Relaxed surfaces of NOY2 (I41/amd)

Miller indices refer to the conventional cell with roughly a = 4.8 Å, c = 9.7 Å. A slab's termination, or an adsorbate's site, needn't be the most stable one. Unless it was free, the lattice is the bulk crystal's, which may come from another functional.

A (100) slab with Y4O4 beyond the crystal's formula (N8O12Y20), relaxed in r2SCAN+rVV10:
40
Lattice="4.8257 0 0 0 9.6688 0 0 0 27.3644" pbc="T T F"
Y 3.619 3.604 7.666
O 1.206 3.909 7.706
O 3.619 5.76 7.706
Y 1.206 6.065 7.666
N 3.619 3.573 9.919
N 1.206 6.096 9.919
Y 1.206 3.595 10.008
Y 3.619 6.074 10.008
Y 3.619 1.163 10.134
Y 1.206 8.506 10.134
O 1.206 1.175 10.254
O 3.619 8.494 10.254
O 1.206 3.61 12.423
Y 3.619 3.588 12.429
Y 1.206 6.08 12.429
O 3.619 6.058 12.423
Y 1.206 1.173 12.55
N 3.619 1.213 12.462
N 1.206 8.456 12.462
Y 3.619 8.496 12.55
Y 1.206 3.661 14.815
Y 3.619 6.008 14.815
O 1.206 1.224 14.941
Y 3.619 1.246 14.935
N 3.619 3.621 14.903
N 1.206 6.048 14.903
Y 1.206 8.423 14.935
O 3.619 8.445 14.941
O 1.206 3.66 17.11
O 3.619 6.009 17.11
Y 3.619 3.671 17.23
Y 1.206 5.998 17.23
Y 1.206 1.239 17.356
N 3.619 1.262 17.446
N 1.206 8.407 17.446
Y 3.619 8.429 17.356
O 1.206 0.925 19.658
Y 3.619 1.231 19.698
Y 1.206 8.438 19.698
O 3.619 8.743 19.658

A (100) slab with Y12O8 beyond the crystal's formula (N12O20Y36), relaxed in r2SCAN+rVV10:
68
Lattice="4.8257 0 0 0 19.3377 0 0 0 27.3644" pbc="T T F"
Y 3.619 3.612 7.667
O 1.206 3.924 7.721
O 3.619 5.766 7.715
Y 1.206 6.085 7.675
N 3.619 3.597 9.919
N 1.206 6.078 9.935
Y 1.206 3.601 10.008
Y 3.619 6.087 10.009
Y 1.206 13.224 10.034
Y 3.619 15.787 10.034
Y 3.619 1.169 10.134
Y 1.206 8.509 10.143
Y 3.619 10.812 10.139
Y 1.206 18.203 10.127
O 1.206 1.184 10.228
O 1.206 10.845 10.174
O 3.619 18.159 10.157
O 3.619 8.499 10.252
N 3.619 1.226 12.445
O 1.206 3.618 12.43
Y 1.206 6.08 12.438
O 3.619 6.056 12.422
N 1.206 18.138 12.448
Y 1.206 1.174 12.53
Y 3.619 3.593 12.45
N 1.206 8.448 12.468
Y 3.619 8.503 12.545
Y 1.206 10.866 12.523
N 3.619 10.861 12.475
O 1.206 13.246 12.474
Y 3.619 13.3 12.466
Y 1.206 15.705 12.477
O 3.619 15.76 12.48
Y 3.619 18.14 12.512
Y 1.206 3.637 14.841
Y 3.619 6 14.819
Y 1.206 13.329 14.834
Y 3.619 1.204 14.898
O 1.206 1.257 14.891
N 3.619 3.642 14.889
N 1.206 6.055 14.896
Y 1.206 8.423 14.926
O 3.619 8.448 14.942
O 1.206 10.885 14.934
Y 3.619 10.911 14.914
N 3.619 13.278 14.919
N 1.206 15.702 14.917
Y 3.619 15.701 14.852
Y 1.206 18.136 14.887
O 3.619 18.081 14.884
O 3.619 6.005 17.113
O 1.206 13.32 17.137
O 1.206 3.658 17.19
Y 3.619 3.691 17.226
Y 1.206 5.994 17.221
Y 3.619 13.334 17.23
Y 1.206 15.638 17.237
O 3.619 15.682 17.207
Y 1.206 1.279 17.33
Y 3.619 18.054 17.33
N 1.206 8.425 17.429
Y 3.619 8.416 17.355
Y 1.206 10.902 17.356
N 3.619 10.906 17.445
O 3.619 8.737 19.649
O 1.206 10.579 19.644
Y 1.206 8.418 19.69
Y 3.619 10.891 19.697

A (100) slab with Y12O8 beyond the crystal's formula (N4O12Y20), relaxed in r2SCAN+rVV10:
36
Lattice="4.8257 0 0 0 9.6688 0 0 0 27.3644" pbc="T T F"
Y 3.619 3.617 7.258
Y 1.206 6.052 7.258
O 1.206 3.962 7.648
O 3.619 5.707 7.648
Y 1.206 3.444 9.855
Y 3.619 6.225 9.855
Y 3.619 1.121 10.112
Y 1.206 8.548 10.112
O 1.206 1.154 10.197
O 3.619 8.515 10.197
Y 1.206 1.19 12.514
N 3.619 1.219 12.482
O 1.206 3.594 12.466
Y 3.619 3.635 12.47
Y 1.206 6.034 12.47
O 3.619 6.075 12.466
N 1.206 8.449 12.482
Y 3.619 8.479 12.514
Y 1.206 3.644 14.85
Y 3.619 6.024 14.85
O 1.206 1.24 14.899
Y 3.619 1.2 14.895
N 3.619 3.615 14.882
N 1.206 6.054 14.882
O 3.619 8.429 14.899
Y 1.206 8.469 14.895
O 1.206 3.681 17.167
O 3.619 5.988 17.167
Y 3.619 3.714 17.252
Y 1.206 5.955 17.252
Y 1.206 1.391 17.51
Y 3.619 8.278 17.51
O 1.206 0.873 19.716
O 3.619 8.796 19.716
Y 3.619 1.217 20.107
Y 1.206 8.451 20.107

A (100) slab with Y8O4 beyond the crystal's formula (N16O20Y40), relaxed in r2SCAN+rVV10:
76
Lattice="9.6515 0 0 0 9.6688 0 0 0 24.9515" pbc="T T F"
Y 6.111 1.186 7.639
Y 1.114 1.265 7.593
Y 3.711 8.404 7.593
Y 8.367 8.483 7.639
N 8.426 1.225 7.679
O 6.049 3.639 7.714
Y 8.422 3.603 7.744
O 1.179 3.65 7.683
Y 3.647 3.677 7.691
Y 1.179 5.991 7.691
O 3.646 6.019 7.683
O 8.429 6.03 7.714
Y 6.055 6.066 7.744
N 6.051 8.444 7.679
N 3.624 3.627 10.026
N 8.44 3.624 10.031
N 1.201 6.042 10.026
N 6.037 6.045 10.031
O 1.182 1.232 10.078
Y 3.594 1.221 10.085
O 6.05 1.213 10.051
Y 8.462 1.225 10.067
Y 1.222 3.649 10.06
Y 6.013 3.648 10.08
Y 3.604 6.02 10.06
Y 8.464 6.021 10.08
Y 1.232 8.448 10.085
O 3.644 8.437 10.078
Y 6.015 8.444 10.067
O 8.428 8.456 10.051
Y 1.204 1.174 12.476
N 3.621 1.21 12.476
Y 6.033 1.168 12.476
N 8.44 1.214 12.476
O 1.199 3.616 12.476
Y 3.611 3.588 12.476
O 6.039 3.623 12.476
Y 8.452 3.581 12.476
O 8.438 6.046 12.476
Y 1.214 6.081 12.476
O 3.627 6.053 12.476
Y 6.025 6.088 12.476
N 1.205 8.459 12.476
Y 3.622 8.495 12.476
N 6.037 8.455 12.476
Y 8.444 8.5 12.476
O 1.182 1.232 14.874
Y 3.594 1.221 14.867
O 6.05 1.213 14.901
Y 8.462 1.225 14.884
Y 1.222 3.649 14.892
N 3.624 3.627 14.925
Y 6.013 3.648 14.872
N 8.44 3.624 14.92
N 1.201 6.042 14.925
Y 3.604 6.02 14.892
N 6.037 6.045 14.92
Y 8.464 6.021 14.872
Y 1.232 8.448 14.867
O 3.644 8.437 14.874
Y 6.015 8.444 14.884
O 8.428 8.456 14.901
O 6.049 3.639 17.237
Y 8.422 3.603 17.208
O 8.429 6.03 17.237
Y 6.055 6.066 17.208
Y 6.111 1.186 17.313
N 8.426 1.225 17.272
O 1.179 3.65 17.268
Y 3.647 3.677 17.261
Y 1.179 5.991 17.261
O 3.646 6.019 17.268
N 6.051 8.444 17.272
Y 8.367 8.483 17.313
Y 1.114 1.265 17.359
Y 3.711 8.404 17.359

A (100) slab with Y12O6 beyond the crystal's formula (N14O20Y40), relaxed in r2SCAN+rVV10:
74
Lattice="9.6515 0 0 0 9.6688 0 0 0 24.9515" pbc="T T F"
Y 8.451 8.497 7.531
Y 1.116 1.26 7.595
Y 6.124 1.261 7.6
Y 3.614 8.365 7.555
N 8.446 1.236 7.669
O 1.189 3.648 7.691
O 6.051 3.65 7.693
Y 3.62 3.682 7.695
Y 1.178 5.998 7.705
O 3.622 6 7.68
Y 6.062 5.997 7.706
O 8.444 6.056 7.695
Y 8.446 3.612 7.751
N 3.62 3.623 10.02
N 8.445 3.628 10.031
N 1.198 6.036 10.049
N 6.04 6.038 10.045
O 1.183 1.234 10.081
Y 3.619 1.195 10.053
O 6.056 1.231 10.077
Y 8.446 1.207 10.05
Y 1.218 3.653 10.065
Y 6.021 3.651 10.068
Y 3.617 6.037 10.051
Y 8.447 6.043 10.066
Y 1.224 8.445 10.088
O 3.619 8.434 10.112
Y 6.016 8.445 10.082
O 8.446 8.456 10.1
Y 1.206 1.173 12.469
N 3.621 1.209 12.457
Y 6.033 1.168 12.464
N 8.443 1.212 12.474
O 1.204 3.618 12.477
Y 3.615 3.582 12.471
O 6.035 3.615 12.487
Y 8.45 3.582 12.481
Y 1.211 6.086 12.48
O 3.622 6.051 12.474
Y 6.027 6.087 12.47
O 8.443 6.053 12.464
N 1.205 8.459 12.494
Y 3.62 8.496 12.482
N 6.034 8.457 12.477
Y 8.444 8.5 12.488
O 1.207 1.234 14.839
Y 3.602 1.224 14.864
O 6.031 1.213 14.852
Y 8.462 1.224 14.869
Y 1.209 3.632 14.9
N 3.628 3.633 14.902
Y 6.03 3.625 14.885
N 8.437 3.631 14.906
N 1.206 6.046 14.931
Y 3.608 6.016 14.887
N 6.032 6.041 14.92
Y 8.456 6.018 14.883
O 3.643 8.435 14.871
O 8.421 8.438 14.875
Y 1.207 8.474 14.899
Y 6.031 8.462 14.901
Y 3.648 3.671 17.246
Y 8.416 3.672 17.245
Y 6.032 6.057 17.2
O 6.033 3.613 17.256
O 1.204 3.669 17.271
Y 1.206 5.987 17.256
O 3.637 6.02 17.26
O 8.426 6.019 17.259
N 6.031 8.433 17.283
Y 6.027 1.172 17.421
Y 1.212 1.304 17.397
Y 3.709 8.408 17.356
Y 8.354 8.408 17.352

A (100) slab with Y8O6 beyond the crystal's formula (N14O20Y36), relaxed in r2SCAN+rVV10:
70
Lattice="4.8257 0 0 0 19.3377 0 0 0 27.3644" pbc="T T F"
Y 3.619 3.633 7.64
O 1.206 3.951 7.696
O 3.619 5.79 7.708
Y 1.206 6.112 7.669
N 3.619 3.579 9.884
N 1.206 6.101 9.925
Y 1.206 3.602 9.976
Y 3.619 6.11 10.002
Y 1.206 13.359 9.994
Y 3.619 1.125 10.062
Y 1.206 8.546 10.148
N 1.206 15.696 10.111
Y 3.619 15.717 10.085
Y 1.206 18.048 10.105
O 3.619 18.076 10.122
O 1.206 1.145 10.177
O 1.206 10.908 10.197
Y 3.619 10.88 10.159
O 3.619 8.55 10.257
N 3.619 1.209 12.376
O 1.206 3.611 12.389
Y 3.619 3.588 12.399
Y 1.206 6.085 12.424
O 3.619 6.068 12.413
N 1.206 18.105 12.411
Y 1.206 1.164 12.459
N 1.206 8.466 12.47
N 3.619 10.884 12.498
O 1.206 13.302 12.511
Y 1.206 15.707 12.487
O 3.619 15.713 12.45
Y 3.619 18.139 12.491
Y 3.619 8.523 12.554
Y 1.206 10.888 12.557
Y 3.619 13.266 12.581
Y 3.619 1.237 14.784
Y 1.206 3.615 14.808
Y 3.619 5.98 14.811
O 1.206 1.202 14.854
N 3.619 3.619 14.866
N 1.206 6.038 14.894
Y 1.206 8.418 14.94
Y 1.206 13.339 14.906
Y 3.619 15.701 14.874
Y 1.206 18.133 14.877
O 3.619 18.128 14.914
O 3.619 8.435 14.952
O 1.206 10.892 14.975
Y 3.619 10.916 14.965
N 3.619 13.295 14.988
N 1.206 15.736 14.954
O 3.619 5.953 17.107
O 1.206 3.595 17.168
Y 3.619 3.624 17.205
Y 1.206 5.957 17.217
O 1.206 13.358 17.187
O 3.619 15.765 17.243
Y 3.619 13.378 17.302
Y 1.206 15.793 17.26
N 1.206 18.145 17.253
Y 3.619 18.124 17.28
Y 1.206 1.144 17.371
N 1.206 8.402 17.44
Y 3.619 8.393 17.362
Y 1.206 10.901 17.388
N 3.619 10.924 17.48
Y 1.206 8.391 19.695
O 3.619 8.713 19.656
O 1.206 10.552 19.669
Y 3.619 10.87 19.724

A (100) slab with Y8O4 beyond the crystal's formula (N6O10Y20), relaxed in r2SCAN+rVV10:
36
Lattice="4.8257 0 0 0 9.6688 0 0 0 24.9515" pbc="T T F"
Y 1.206 1.279 7.554
Y 3.619 8.39 7.554
O 1.206 3.658 7.702
Y 3.619 3.68 7.717
Y 1.206 5.989 7.717
O 3.619 6.011 7.702
N 3.619 3.634 10.043
N 1.206 6.035 10.043
O 1.206 1.241 10.119
Y 3.619 1.198 10.053
Y 1.206 3.633 10.063
Y 3.619 6.036 10.063
O 3.619 8.427 10.119
Y 1.206 8.471 10.053
Y 1.206 1.168 12.476
N 3.619 1.21 12.476
O 1.206 3.617 12.476
Y 3.619 3.573 12.476
Y 1.206 6.096 12.476
O 3.619 6.052 12.476
N 1.206 8.459 12.476
Y 3.619 8.501 12.476
O 1.206 1.241 14.833
O 3.619 8.427 14.833
Y 3.619 1.198 14.898
Y 1.206 3.633 14.888
N 3.619 3.634 14.908
N 1.206 6.035 14.908
Y 3.619 6.036 14.888
Y 1.206 8.471 14.898
O 1.206 3.658 17.25
Y 3.619 3.68 17.234
Y 1.206 5.989 17.234
O 3.619 6.011 17.25
Y 1.206 1.279 17.398
Y 3.619 8.39 17.398
